Relaxed structures: I4mm BaSrTi2O6(110) [perovskite (100)] on P-421m BaTe3(001)

2 cells of BaSrTi2O6(110) on 1 of BaTe3(001), with [001] along [100]; the film is strained by +1.1% and +0.5% in the plane and −0.2% along its normal. The learned potential PET-MAD placed the film on the substrate, for up to three pairs of terminations. DFT then relaxed up to 6 Å on each side of the interface, with the rest of the substrate held and the rest of the film rigid, and the same atoms of each slab alone.

The interface (20 Ba, 60 O, 10 Sr, 30 Te and 20 Ti atoms), relaxed in r2SCAN+rVV10:
140
Lattice="7.9709 0 0 0 7.9709 0 0 0 56" pbc="T T F"
Te 6.367 2.402 6.783
Te 1.576 5.581 6.784
Te 7.957 3.99 8.434
Ba 7.967 0.017 8.869
Ba 3.975 4.002 8.87
Te 3.991 0.011 9.64
Te 2.314 1.675 11.133
Te 5.655 6.306 11.131
Te 6.323 2.346 11.175
Te 1.638 5.632 11.174
Te 0 3.985 12.799
Ba 0 0 13.336
Ba 3.985 3.985 13.336
Te 3.985 0 13.873
Te 2.385 1.601 15.534
Te 5.586 6.37 15.534
Te 6.37 2.385 15.565
Te 1.601 5.586 15.565
Te 0 3.985 17.225
Ba 0 0 17.763
Ba 3.985 3.985 17.763
Te 3.985 0 18.3
Te 2.385 1.601 19.96
Te 6.37 2.385 19.992
Te 1.601 5.586 19.992
Te 5.586 6.37 19.96
Te 0 3.985 21.652
Ba 0 0 22.189
Ba 3.985 3.985 22.189
Te 3.985 0 22.726
Te 5.618 6.344 24.346
Te 2.36 1.631 24.35
Te 6.323 2.336 24.499
Te 1.651 5.635 24.515
Te 7.969 3.98 26.029
Ba 0.012 0.016 26.712
Ba 4.001 3.992 26.712
Te 3.991 0.012 27.025
Te 2.526 1.496 28.981
Te 5.487 6.505 28.955
O 1.903 2.149 31.542
Ba 4.007 3.983 31.521
O 6.163 5.859 31.548
Ba 0.02 7.965 31.521
O 6.134 2.122 31.57
O 2.05 6.01 31.57
Sr 0.006 3.966 31.795
Sr 3.973 7.934 31.761
O 6.022 0.024 33.4
O 2.041 0.06 33.441
O 4.038 2.01 33.402
Ti 5.982 1.974 33.417
Ti 1.985 5.945 33.432
O 4.072 6 33.438
O 0.061 1.996 33.537
Ti 1.977 1.974 33.456
O 2.057 4.032 33.506
O 6.006 4.016 33.541
Ti 5.984 5.939 33.453
O 0.076 6.016 33.511
Ba 4.01 0.001 35.462
O 2.089 2.05 35.452
O 6.03 2.004 35.461
Ba 0.019 3.982 35.482
Sr 3.982 3.957 35.456
O 2.084 6.029 35.468
O 6.06 6.049 35.454
Sr 7.961 7.945 35.456
O 2.062 0.067 37.41
O 6.047 0.067 37.405
Ti 1.957 1.941 37.401
Ti 5.942 1.941 37.4
O 0.101 2.046 37.418
O 4.087 2.045 37.396
O 2.061 4.052 37.405
O 6.048 4.052 37.41
Ti 1.957 5.926 37.4
Ti 5.942 5.926 37.401
O 0.101 6.03 37.396
O 4.086 6.032 37.418
O 2.075 2.025 39.375
O 6.061 2.05 39.375
Ba 3.998 3.98 39.371
Sr 7.952 3.961 39.37
O 2.075 6.035 39.375
O 6.06 6.011 39.375
Sr 3.967 7.947 39.37
Ba 0.012 7.965 39.371
O 2.061 0.067 41.338
O 6.048 0.067 41.343
Ti 1.957 1.941 41.333
Ti 5.942 1.941 41.334
O 0.101 2.045 41.33
O 2.062 4.052 41.343
O 6.047 4.052 41.338
Ti 1.957 5.926 41.334
Ti 5.942 5.926 41.333
O 4.087 6.03 41.33
O 4.086 2.046 41.352
O 0.101 6.032 41.352
O 2.075 2.05 43.309
O 6.06 2.025 43.309
Ba 0.012 3.98 43.304
Sr 3.967 3.961 43.303
O 2.075 6.011 43.309
O 6.061 6.035 43.309
Sr 7.952 7.947 43.303
Ba 3.998 7.965 43.304
Ti 1.951 1.933 45.239
Ti 5.938 1.934 45.239
O 4.089 2.047 45.247
Ti 1.953 5.92 45.239
Ti 5.936 5.919 45.239
O 0.104 6.032 45.247
O 2.06 0.072 45.263
O 6.06 0.073 45.253
O 0.103 2.039 45.269
O 2.075 4.058 45.253
O 6.046 4.058 45.263
O 4.089 6.025 45.269
O 2.07 2.037 47.224
O 6.062 2.052 47.226
O 2.077 6.037 47.226
O 6.055 6.023 47.224
Ba 4.005 3.98 47.285
Ba 0.02 7.965 47.285
Sr 7.965 3.956 47.371
Sr 3.979 7.942 47.371
Ti 1.958 1.931 49.075
Ti 5.935 1.924 49.078
Ti 1.95 5.91 49.078
Ti 5.943 5.917 49.075
O 2.11 0.111 49.181
O 6.055 0.106 49.185
O 4.122 2.041 49.186
O 0.14 2.082 49.178
O 2.07 4.092 49.185
O 6.096 4.096 49.181
O 0.136 6.027 49.186
O 4.125 6.068 49.178

The strained slab of I4mm BaSrTi2O6(110) [perovskite (100)] alone (10 Ba, 60 O, 10 Sr and 20 Ti atoms), relaxed in r2SCAN+rVV10:
100
Lattice="7.9709 0 0 0 7.9709 0 0 0 30.72" pbc="T T F"
O 2.048 2.01 6.537
O 6.103 2.088 6.54
Ba 4.012 3.983 6.539
O 6.034 5.995 6.537
O 2.118 6.074 6.54
Ba 0.027 7.968 6.539
Sr 7.968 3.956 6.815
Sr 3.982 7.941 6.814
O 6.035 0.044 8.434
Ti 1.995 1.966 8.428
O 4.061 2.02 8.439
Ti 5.984 1.97 8.429
O 2.05 4.03 8.435
O 0.076 6.006 8.439
Ti 1.999 5.955 8.429
Ti 5.98 5.952 8.428
O 2.04 0.044 8.482
O 0.076 2.01 8.478
O 6.025 4.03 8.482
O 4.061 5.996 8.478
O 6.054 2.025 10.439
O 2.095 2.067 10.444
O 2.069 6.011 10.439
O 6.08 6.052 10.444
Ba 4.015 0.003 10.478
Ba 0.029 3.988 10.477
Sr 3.985 3.961 10.465
Sr 0 7.947 10.465
O 2.07 0.072 12.403
O 6.055 0.072 12.398
Ti 1.965 1.946 12.394
Ti 5.951 1.946 12.393
O 0.109 2.052 12.412
O 4.095 2.05 12.39
O 2.07 4.057 12.398
O 6.056 4.058 12.403
Ti 1.965 5.932 12.393
Ti 5.951 5.932 12.394
O 0.109 6.036 12.39
O 4.094 6.037 12.412
Ba 0.021 0 14.364
O 2.083 2.031 14.368
O 6.069 2.055 14.369
Ba 4.006 3.985 14.364
Sr 7.961 3.966 14.363
O 2.084 6.04 14.369
O 6.069 6.016 14.368
Sr 3.975 7.952 14.363
O 2.07 0.072 16.332
O 6.056 0.072 16.337
Ti 1.965 1.946 16.326
Ti 5.951 1.946 16.328
O 0.109 2.05 16.323
O 4.094 2.052 16.345
O 2.07 4.058 16.337
O 6.055 4.057 16.332
Ti 1.965 5.932 16.328
Ti 5.951 5.932 16.326
O 0.109 6.037 16.345
O 4.095 6.036 16.323
Ba 4.006 0 18.298
O 6.069 2.031 18.302
O 2.084 2.055 18.302
Ba 0.021 3.985 18.298
Sr 3.975 3.966 18.297
O 2.083 6.016 18.302
O 6.069 6.04 18.302
Sr 7.961 7.952 18.297
O 6.069 0.078 20.247
Ti 1.959 1.939 20.232
Ti 5.946 1.94 20.233
O 4.098 2.052 20.241
O 2.083 4.064 20.247
Ti 1.961 5.925 20.233
Ti 5.944 5.924 20.232
O 0.112 6.038 20.241
O 2.069 0.078 20.256
O 0.112 2.045 20.263
O 6.054 4.063 20.256
O 4.097 6.03 20.263
O 2.078 2.043 22.217
O 6.071 2.057 22.22
O 2.085 6.043 22.22
O 6.064 6.028 22.217
Ba 0.028 0 22.279
Ba 4.014 3.985 22.279
Sr 0.002 3.962 22.364
Sr 3.988 7.947 22.364
Ti 1.966 1.937 24.068
Ti 5.943 1.93 24.071
Ti 1.958 5.915 24.071
Ti 5.952 5.922 24.068
O 2.119 0.116 24.174
O 6.063 0.112 24.178
O 4.13 2.046 24.179
O 0.148 2.088 24.171
O 2.078 4.097 24.178
O 6.104 4.102 24.174
O 0.144 6.032 24.179
O 4.134 6.073 24.171

The interface (20 Ba, 60 O, 10 Sr, 30 Te and 20 Ti atoms), relaxed in r2SCAN+rVV10:
140
Lattice="7.9709 0 0 0 7.9709 0 0 0 56" pbc="T T F"
Te 6.367 2.402 6.85
Te 1.576 5.581 6.851
Te 7.957 3.99 8.501
Ba 7.967 0.017 8.935
Ba 3.975 4.002 8.936
Te 3.991 0.011 9.706
Te 2.314 1.675 11.199
Te 6.323 2.346 11.242
Te 1.638 5.632 11.241
Te 5.655 6.306 11.198
Te 0 3.985 12.865
Ba 0 0 13.403
Ba 3.985 3.985 13.403
Te 3.985 0 13.94
Te 2.385 1.601 15.6
Te 6.37 2.385 15.632
Te 1.601 5.586 15.632
Te 5.586 6.37 15.6
Te 0 3.985 17.292
Ba 0 0 17.829
Ba 3.985 3.985 17.829
Te 3.985 0 18.366
Te 2.385 1.601 20.026
Te 5.586 6.37 20.026
Te 6.37 2.385 20.058
Te 1.601 5.586 20.058
Te 0 3.985 21.718
Ba 0 0 22.255
Ba 3.985 3.985 22.255
Te 3.985 0 22.793
Te 2.385 1.631 24.415
Te 5.617 6.371 24.415
Te 6.331 2.345 24.526
Te 1.651 5.637 24.526
Te 0.004 3.989 26.043
Ba 0.059 0.062 26.744
Ba 4.046 4.044 26.743
Te 3.957 7.941 27.359
Te 2.327 1.819 28.712
Te 5.805 6.309 28.711
O 7.659 1.628 31.503
O 1.665 3.688 31.519
O 5.605 3.681 31.507
O 3.651 5.615 31.539
O 7.667 5.657 31.523
O 1.62 7.644 31.542
Ti 1.5 1.49 31.609
O 3.702 1.669 31.644
Ti 5.467 5.494 31.608
O 5.646 7.694 31.639
Ti 5.513 1.534 31.692
Ti 1.518 5.51 31.655
Sr 3.527 3.545 33.37
Ba 7.559 3.583 33.428
Sr 7.523 7.52 33.37
Ba 3.566 7.56 33.448
O 1.619 1.648 33.489
O 5.655 1.669 33.528
O 1.619 5.605 33.495
O 5.622 5.616 33.489
O 3.643 1.627 35.449
Ti 1.513 1.529 35.469
Ti 5.505 1.531 35.489
O 7.63 1.642 35.489
O 1.615 3.65 35.46
O 5.614 3.651 35.48
Ti 1.516 5.513 35.491
Ti 5.503 5.51 35.469
O 3.638 5.62 35.473
O 7.628 5.61 35.455
O 1.622 7.631 35.466
O 5.603 7.636 35.455
O 1.636 1.621 37.42
O 5.622 1.645 37.42
Ba 3.559 3.575 37.415
Sr 7.513 3.556 37.414
O 1.637 5.63 37.42
O 5.621 5.606 37.42
Sr 3.528 7.542 37.414
Ba 7.544 7.561 37.415
Ti 1.518 1.536 39.378
Ti 5.503 1.536 39.379
O 3.647 1.641 39.397
O 7.633 1.64 39.375
O 1.623 3.647 39.388
O 5.608 3.647 39.383
Ti 1.518 5.522 39.379
Ti 5.503 5.521 39.378
O 3.648 5.626 39.375
O 7.633 5.627 39.397
O 1.622 7.633 39.383
O 5.609 7.633 39.388
Sr 3.528 3.556 41.348
Ba 7.544 3.575 41.349
Sr 7.513 7.542 41.348
Ba 3.559 7.561 41.349
O 1.637 1.645 41.354
O 5.621 1.621 41.353
O 1.636 5.606 41.353
O 5.622 5.63 41.354
Ti 1.518 1.536 43.313
Ti 5.503 1.536 43.311
O 3.648 1.64 43.308
O 7.633 1.641 43.33
O 1.622 3.647 43.317
O 5.609 3.647 43.322
Ti 1.518 5.521 43.311
Ti 5.503 5.522 43.313
O 3.647 5.627 43.33
O 7.633 5.626 43.308
O 1.623 7.633 43.322
O 5.608 7.633 43.317
Sr 7.517 3.549 45.244
Ba 3.563 3.576 45.239
Sr 3.532 7.534 45.244
Ba 7.549 7.561 45.239
O 1.626 1.614 45.267
O 5.637 1.664 45.262
O 1.652 5.649 45.262
O 5.611 5.599 45.267
O 3.619 1.609 47.239
O 1.595 3.625 47.227
O 7.604 5.594 47.239
O 5.581 7.611 47.227
Ti 1.54 1.559 47.281
Ti 5.521 1.555 47.281
O 7.605 1.617 47.272
O 5.588 3.625 47.286
Ti 1.536 5.541 47.281
Ti 5.525 5.544 47.281
O 3.619 5.602 47.272
O 1.603 7.61 47.286
Sr 3.521 3.552 48.892
Sr 7.506 7.537 48.892
O 5.599 1.594 49.171
O 1.67 1.687 49.168
Ba 7.544 3.572 49.172
O 1.614 5.579 49.171
O 5.656 5.673 49.168
Ba 3.559 7.558 49.172

The strained slab of I4mm BaSrTi2O6(110) [perovskite (100)] alone (10 Ba, 60 O, 10 Sr and 20 Ti atoms), relaxed in r2SCAN+rVV10:
100
Lattice="7.9709 0 0 0 7.9709 0 0 0 30.72" pbc="T T F"
O 3.706 1.699 6.557
O 7.687 1.658 6.554
O 1.692 3.713 6.555
O 5.635 3.71 6.556
O 3.702 5.643 6.554
O 7.692 5.685 6.557
O 1.649 7.695 6.556
O 5.677 7.699 6.555
Ti 1.534 1.543 6.65
Ti 5.528 1.549 6.651
Ti 1.542 5.535 6.651
Ti 5.52 5.529 6.65
Sr 3.567 3.576 8.347
Sr 7.553 7.561 8.347
Ba 7.577 3.601 8.435
Ba 3.592 7.587 8.435
O 1.663 1.674 8.498
O 5.636 1.653 8.5
O 1.651 5.639 8.5
O 5.648 5.659 8.498
Ti 5.522 1.55 10.484
Ti 1.538 1.551 10.484
O 3.663 1.647 10.463
O 7.649 1.66 10.479
O 1.636 3.671 10.468
O 5.632 3.672 10.471
Ti 1.537 5.535 10.484
Ti 5.524 5.536 10.484
O 3.664 5.645 10.479
O 7.648 5.632 10.463
O 1.647 7.657 10.471
O 5.622 7.656 10.467
O 1.657 1.643 12.422
O 5.643 1.668 12.422
Ba 3.58 3.598 12.418
Sr 7.535 3.579 12.416
O 5.642 5.629 12.422
O 1.658 5.653 12.422
Sr 3.549 7.564 12.416
Ba 7.565 7.583 12.418
Ti 1.539 1.559 14.38
Ti 5.524 1.559 14.381
O 3.668 1.664 14.399
O 7.654 1.663 14.377
O 1.644 3.67 14.39
O 5.629 3.67 14.385
Ti 1.539 5.544 14.381
Ti 5.525 5.544 14.38
O 3.669 5.648 14.377
O 7.654 5.65 14.399
O 1.643 7.655 14.385
O 5.63 7.656 14.39
O 5.642 1.643 16.356
O 1.658 1.668 16.356
Sr 3.549 3.579 16.35
Ba 7.565 3.598 16.351
O 1.657 5.629 16.356
O 5.643 5.653 16.356
Ba 3.58 7.583 16.351
Sr 7.535 7.564 16.35
Ti 1.539 1.559 18.315
Ti 5.525 1.559 18.314
O 3.669 1.663 18.311
O 7.654 1.664 18.333
O 1.643 3.67 18.319
O 5.63 3.67 18.324
Ti 1.539 5.544 18.314
Ti 5.524 5.544 18.315
O 3.668 5.65 18.333
O 7.654 5.648 18.311
O 1.644 7.656 18.324
O 5.629 7.655 18.319
Ba 3.584 3.599 20.241
Sr 7.538 3.572 20.246
Sr 3.553 7.557 20.246
Ba 7.57 7.584 20.241
O 1.647 1.636 20.27
O 5.658 1.687 20.265
O 5.633 5.622 20.27
O 1.673 5.672 20.265
O 3.64 1.632 22.241
O 1.616 3.648 22.229
O 7.625 5.617 22.241
O 5.602 7.633 22.229
Ti 1.561 1.582 22.283
Ti 5.542 1.578 22.283
O 7.626 1.64 22.274
O 5.61 3.647 22.288
Ti 1.557 5.564 22.283
O 3.64 5.625 22.274
Ti 5.547 5.567 22.283
O 1.624 7.633 22.288
Sr 3.542 3.575 23.894
Sr 7.527 7.56 23.894
O 5.62 1.617 24.173
O 1.692 1.71 24.17
Ba 7.565 3.595 24.174
O 1.635 5.602 24.173
O 5.677 5.695 24.17
Ba 3.58 7.581 24.174
